Relaxed surfaces of LiNbSSe (P63mc)

Miller indices refer to the conventional cell with roughly a = 3.4 Å, c = 13.3 Å. A slab's termination, or an adsorbate's site, needn't be the most stable one. Unless it was free, the lattice is the bulk crystal's, which may come from another functional.

A (0001) slab (4 Li, 4 Nb, 4 S and 4 Se atoms), relaxed in r2SCAN+rVV10 with the first 6 atoms held:
16
Lattice="3.4302 0 0 0 5.9412 0 0 0 27.9774" pbc="T T F"
Se 0 1.98 12.196
Se 1.715 4.951 12.196
Li 0 0 13.989
Li 1.715 2.971 13.989
S 1.715 0.99 15.557
S 0 3.961 15.557
Li 0 0.015 7.72
S 0 1.984 8.956
S 1.715 4.946 8.963
Nb 0 0.015 10.522
Nb 1.715 2.954 10.488
Nb 0 0.02 17.108
Nb 1.715 2.951 17.104
Se 1.715 0.958 18.808
Se 0 3.993 18.788
Li 1.715 2.956 20.106

A (10-10) slab (8 Li, 8 Nb, 8 S and 8 Se atoms), relaxed in r2SCAN+rVV10:
32
Lattice="3.4302 0 0 0 13.1974 0 0 0 25.6722" pbc="T T F"
Se 0 11.369 7.231
S 0 8.211 7.435
Li 1.715 6.791 8.272
Li 1.715 12.906 8.267
Nb 1.715 9.757 8.387
Nb 1.715 3.053 8.745
Se 0 4.894 9.208
S 0 1.412 9.342
S 1.715 8.224 10.379
Se 1.715 11.44 10.372
Nb 0 3.124 11.259
Li 0 6.643 11.301
Nb 0 9.759 11.366
Li 0 13.175 11.401
S 1.715 1.601 12.337
Se 1.715 4.824 12.286
S 0 8.199 13.336
Se 0 11.423 13.387
Nb 1.715 3.16 14.306
Li 1.715 6.576 14.272
Li 1.715 0.044 14.371
Nb 1.715 9.722 14.414
S 0 1.625 15.294
Se 0 4.841 15.301
S 1.715 8.011 16.33
Se 1.715 11.493 16.464
Nb 0 9.652 16.927
Nb 0 3.158 17.285
Li 0 0.193 17.4
Li 0 6.308 17.405
S 1.715 1.613 18.237
Se 1.715 4.77 18.441

A (0001) slab (2 Li, 2 Nb, 2 S and 2 Se atoms), relaxed in r2SCAN+rVV10 with the first 4 atoms held:
8
Lattice="3.4302 0 0 -1.7151 2.9706 0 0 0 26.1849" pbc="T T F"
Nb 0 0 10.506
Se 0 1.98 12.196
Li 0 0 13.989
S 1.715 0.99 15.557
Li 0 0 7.52
S 0 1.98 8.928
Nb 0 0 17.107
Se 1.715 0.99 18.775

A (10-13) slab (20 Li, 20 Nb, 20 S and 20 Se atoms), relaxed in r2SCAN+rVV10 with the first 32 atoms held:
80
Lattice="6.8603 0 0 1.7151 15.9246 0 0 0 27.0894" pbc="T T F"
Li 3.43 10.939 11.265
Li 6.86 10.939 11.265
Nb 1.715 6.39 11.778
Nb 5.145 6.39 11.778
Se 3.43 8.345 11.903
Se 6.86 8.345 11.903
Se 1.715 0.106 12.314
Se 5.145 0.106 12.314
Li 3.43 2.146 12.496
Li 6.86 2.146 12.496
S 1.715 4 12.553
S 5.145 4 12.553
S 1.715 11.685 12.964
S 5.145 11.685 12.964
Nb 3.43 13.522 13.009
Nb 6.86 13.522 13.009
Li 1.715 9.277 13.727
Li 5.145 9.277 13.727
Nb 3.43 4.728 14.24
Nb 6.86 4.728 14.24
Se 1.715 6.683 14.365
Se 5.145 6.683 14.365
Se 1.715 14.368 14.776
Se 5.145 14.368 14.776
Li 1.715 0.483 14.958
Li 5.145 0.483 14.958
S 3.43 2.337 15.015
S 6.86 2.337 15.015
S 3.43 10.022 15.426
S 6.86 10.022 15.426
Nb 1.715 11.859 15.471
Nb 5.145 11.859 15.471
Se 1.717 3.181 7.062
Li 3.274 5.523 7.516
Li 7.017 5.523 7.516
S 5.145 7.186 7.694
S 1.715 7.324 7.671
S 1.757 15.045 8.003
S 5.103 15.043 8.004
Nb 1.717 0.962 8.285
Nb 5.143 0.781 8.369
Li 1.72 12.624 8.882
Li 5.14 12.625 8.883
Nb 3.435 8.048 9.315
Nb 6.855 8.049 9.315
Se 5.145 10.046 9.28
Se 1.716 10.066 9.321
Li 1.715 3.881 9.693
Se 3.436 1.871 9.937
Se 6.854 1.87 9.935
Li 5.146 3.879 10.13
S 3.425 5.662 10.096
S 6.866 5.663 10.096
S 3.431 13.386 10.493
S 6.86 13.38 10.485
Nb 1.721 15.236 10.525
Nb 5.139 15.237 10.526
Li 3.441 7.623 16.172
Li 6.848 7.622 16.171
Nb 5.145 3.063 16.748
Nb 1.715 3.021 16.803
Se 3.43 5.014 16.827
Se 6.861 5.014 16.826
Se 3.414 12.648 17.31
Se 6.877 12.64 17.311
Li 1.658 14.635 17.321
Li 5.195 14.601 17.337
S 1.716 0.48 17.389
S 5.144 0.623 17.687
S 5.145 8.214 17.748
Nb 3.509 10.143 17.868
Nb 6.78 10.137 17.87
S 1.716 8.494 18.207
Li 1.714 6.089 18.466
Li 5.145 5.883 18.559
Nb 0.279 1.731 18.905
Nb 3.15 1.731 18.906
Se 5.145 3.374 19.475
Se 1.715 3.716 19.474
Se 5.146 10.802 19.701

A (10-12) slab (8 Li, 8 Nb, 8 S and 8 Se atoms), relaxed in r2SCAN+rVV10 with the first 12 atoms held:
32
Lattice="3.4302 0 0 0 14.4731 0 0 0 25.6151" pbc="T T F"
S 0 6.636 11.269
Li 1.715 4.8 11.528
Li 0 12.036 11.528
Se 0 2.759 11.696
Se 0 9.589 12.598
Nb 0 0.405 12.808
Nb 1.715 7.641 12.808
S 1.715 13.06 13.075
S 1.715 5.417 13.978
Li 0 3.58 14.237
Li 1.715 10.817 14.237
Se 1.715 1.539 14.404
Nb 0 2.497 7.646
S 1.715 0.75 7.669
S 1.715 7.877 8.603
Se 1.715 4.01 8.828
Li 0 6.197 8.794
Li 1.715 13.194 8.991
Se 1.715 10.84 9.794
Nb 1.715 1.622 10.052
Nb 0 8.872 10.114
S 0 14.283 10.393
Se 1.715 8.354 15.309
Nb 1.715 13.642 15.511
Nb 0 6.401 15.58
S 0 11.797 15.752
S 0 4.116 16.713
Li 0 9.602 16.751
Li 1.715 2.048 16.918
Se 0 0.165 17.214
Nb 1.715 5.411 17.923
Se 0 7.303 18.127
